Relaxed crystal structures

FeBPO4(OH)2 (P3221), relaxed in r2SCAN+U:
{"group": "P3_221", "cell": {"a": 7.497, "c": 12.877}, "sites": [["Fe", "3a", 0.1384, 0, "2/3"], ["Fe", "3b", 0.2374, 0, "1/6"], ["H", "6c", 0.1155, 0.6415, 0.6664], ["H", "6c", 0.2676, 0.5683, 0.9227], ["B", "6c", 0.2598, 0.5712, 0.4578], ["P", "6c", 0.0656, 0.3199, 0.0965], ["O", "6c", 0.0311, 0.222, 0.6667], ["O", "6c", 0.077, 0.4749, 0.5261], ["O", "6c", 0.0923, 0.8844, 0.513], ["O", "6c", 0.1707, 0.7511, 0.7172], ["O", "6c", 0.2159, 0.5521, 0.852], ["O", "6c", 0.2504, 0.7342, 0.394]]}

FeB2O4 (P-1), relaxed in r2SCAN+U:
{"group": "P-1", "cell": {"a": 4.434, "b": 5.5, "c": 5.569, "alpha": 61.46, "beta": 74.77, "gamma": 74.45}, "sites": [["Fe", "2i", 0.245, 0.3428, 0.1626], ["B", "2i", 0.1225, 0.0789, 0.797], ["B", "2i", 0.379, 0.7047, 0.4184], ["O", "2i", 0.0211, 0.7976, 0.9957], ["O", "2i", 0.038, 0.7773, 0.4403], ["O", "2i", 0.4626, 0.0532, 0.728], ["O", "2i", 0.4785, 0.5084, 0.6975]]}

Fe4B6O13 (I-42m), relaxed in r2SCAN+U:
{"group": "I-42m", "cell": {"a": 7.593, "c": 7.424}, "sites": [["Fe", "8i", 0.1565, 0.1565, 0.3566], ["B", "4d", 0, 0.5, 0.25], ["B", "8f", 0.2484, 0, 0], ["O", "2b", 0, 0, 0.5], ["O", "8i", 0.1408, 0.1408, 0.0819], ["O", "16j", 0.0793, 0.3575, 0.8578]]}

Fe2B3O6(OH)2 (Cm), relaxed in r2SCAN+U:
{"group": "Cm", "cell": {"a": 7.697, "b": 10.867, "c": 6.625, "beta": 125.31}, "sites": [["Fe", "2a", 0, 0, 0], ["Fe", "2a", 0.3175, 0, 0.5884], ["Fe", "4b", 0.3863, 0.3529, 0.3279], ["H", "2a", 0.1029, 0, 0.735], ["H", "2a", 0.6459, 0, 0.9652], ["H", "4b", 0.203, 0.1776, 0.2588], ["B", "4b", 0.0228, 0.2521, 0.8121], ["B", "4b", 0.1447, 0.374, 0.5578], ["B", "4b", 0.3943, 0.1258, 0.0623], ["O", "2a", 0.0521, 0, 0.5632], ["O", "2a", 0.295, 0, 0.0333], ["O", "2a", 0.5848, 0, 0.5955], ["O", "2a", 0.7961, 0, 0.09], ["O", "4b", 0.0227, 0.2819, 0.5943], ["O", "4b", 0.0958, 0.3618, 0.3096], ["O", "4b", 0.1418, 0.112, 0.2965], ["O", "4b", 0.2398, 0.221, 0.0276], ["O", "4b", 0.3803, 0.3585, 0.7525], ["O", "4b", 0.4373, 0.1376, 0.8671]]}

Fe2B3O7(OH) (Fmm2), relaxed in r2SCAN+U:
{"group": "Fmm2", "cell": {"a": 10.664, "b": 10.8, "c": 7.555}, "sites": [["Fe", "8c", 0, 0.1314, 0], ["Fe", "8d", 0.1544, 0, 0.2851], ["H", "8c", 0, 0.1839, 0.3447], ["B", "8b", 0.25, 0.25, 0.3951], ["B", "16e", 0.1248, 0.125, 0.6431], ["O", "8c", 0, 0.1141, 0.2668], ["O", "8c", 0, 0.1383, 0.7299], ["O", "8d", 0.12, 0, 0.0334], ["O", "8d", 0.1358, 0, 0.5604], ["O", "16e", 0.1378, 0.2238, 0.5062], ["O", "16e", 0.2234, 0.1406, 0.7805]]}

FeB2O4 (I-42d), relaxed in r2SCAN+U:
{"group": "I-42d", "cell": {"a": 11.684, "c": 5.76}, "sites": [["Fe", "4b", 0, 0, 0.5], ["Fe", "8d", 0.0804, 0.25, 0.125], ["B", "16e", 0.1856, 0.1488, 0.6958], ["B", "8d", 0.5, 0.25, 0.125], ["O", "16e", 0.1636, 0.0683, 0.5018], ["O", "8d", 0.2493, 0.25, 0.125], ["O", "8d", 0.9113, 0.25, 0.125], ["O", "16e", 0.0739, 0.1859, 0.7884]]}

FeB2O4 (P21/c), relaxed in r2SCAN+U:
{"group": "P2_1/c", "cell": {"a": 7.035, "b": 7.386, "c": 8.757, "beta": 94.69}, "sites": [["Fe", "4e", 0.4958, 0.2878, 0.1296], ["Fe", "4e", 0.9675, 0.2464, 0.1432], ["B", "4e", 0.3186, 0.0686, 0.8621], ["B", "4e", 0.2901, 0.9397, 0.1282], ["B", "4e", 0.1972, 0.1007, 0.3786], ["B", "4e", 0.1893, 0.9011, 0.6148], ["O", "4e", 0.3352, 0.2541, 0.9192], ["O", "4e", 0.2803, 0.7541, 0.1938], ["O", "4e", 0.2314, 0.9434, 0.9654], ["O", "4e", 0.2669, 0.935, 0.4633], ["O", "4e", 0.1715, 0.0614, 0.2132], ["O", "4e", 0.2113, 0.0667, 0.7083], ["O", "4e", 0.4879, 0.0029, 0.1657], ["O", "4e", 0.0105, 0.1581, 0.4205]]}

FeB2O4 (R-3), relaxed in r2SCAN+U:
{"group": "R-3", "cell": {"a": 12.45, "c": 8.102}, "sites": [["Fe", "18f", 0.2044, 0.9869, 0.7705], ["B", "18f", 0.1977, 1.0087, 0.4194], ["B", "18f", 0.1877, 0.9703, 0.0898], ["O", "18f", 0.1836, 0.1369, 0.7441], ["O", "18f", 0.3701, 0.0057, 0.7496], ["O", "18f", 0.0993, 0.8778, 0.9674], ["O", "18f", 0.1284, 0.9224, 0.5514]]}

FeB2O4 (I-4), relaxed in r2SCAN+U:
{"group": "I-4", "cell": {"a": 4.32, "c": 6.389}, "sites": [["Fe", "2b", 0, 0, 0.5], ["B", "2a", 0, 0, 0], ["B", "2c", 0, 0.5, 0.25], ["O", "8g", 0.1416, 0.2476, 0.1283]]}

Fe2BP3O12 (P63/m), relaxed in r2SCAN+U:
{"group": "P6_3/m", "cell": {"a": 8.037, "c": 7.438}, "sites": [["Fe", "4f", "1/3", "2/3", 0.0485], ["B", "2a", 0, 0, 0.25], ["P", "6h", 0.3601, 0.315, 0.25], ["O", "6h", 0.3967, 0.5219, 0.25], ["O", "6h", 0.1326, 0.1903, 0.25], ["O", "12i", 0.4331, 0.2702, 0.0798]]}

Fe4B6O13 (P63mc), relaxed in r2SCAN+U:
{"group": "P6_3mc", "cell": {"a": 10.221, "c": 4.416}, "sites": [["Fe", "2b", "1/3", "2/3", 0], ["Fe", "6c", 0.1098, 0.8902, 0.2007], ["B", "12d", 0.0797, 0.4145, 0.6637], ["O", "2a", 0, 0, 0.0372], ["O", "6c", 0.1768, 0.8232, 0.7681], ["O", "6c", 0.4254, 0.5746, 0.7338], ["O", "12d", 0.0615, 0.3867, 0.3299]]}

Fe4B6O13 (P1), relaxed in r2SCAN+U:
{"group": "P1", "cell": {"a": 6.106, "b": 6.599, "c": 6.778, "alpha": 93.67, "beta": 108.77, "gamma": 107.85}, "sites": [["Fe", "1a", 0, 0, 0], ["Fe", "1a", 0.0233, 0.1318, 0.52], ["Fe", "1a", 0.5974, 0.7366, 0.1758], ["Fe", "1a", 0.7765, 0.2955, 0.091], ["B", "1a", 0.2011, 0.4518, 0.9051], ["B", "1a", 0.3055, 0.9206, 0.448], ["B", "1a", 0.416, 0.8194, 0.8079], ["B", "1a", 0.5448, 0.4809, 0.7892], ["B", "1a", 0.6492, 0.7809, 0.5728], ["B", "1a", 0.7177, 0.4258, 0.5077], ["O", "1a", 0.0865, 0.3406, 0.0231], ["O", "1a", 0.1429, 0.9953, 0.3085], ["O", "1a", 0.2535, 0.6752, 0.9076], ["O", "1a", 0.2904, 0.916, 0.6456], ["O", "1a", 0.2947, 0.3476, 0.7816], ["O", "1a", 0.4772, 0.8526, 0.4], ["O", "1a", 0.506, 0.6726, 0.6962], ["O", "1a", 0.6244, 0.9697, 0.9887], ["O", "1a", 0.6348, 0.3619, 0.6662], ["O", "1a", 0.6992, 0.6194, 0.447], ["O", "1a", 0.7062, 0.5547, 0.0081], ["O", "1a", 0.8151, 0.3124, 0.4068], ["O", "1a", 0.8641, 0.951, 0.6953]]}
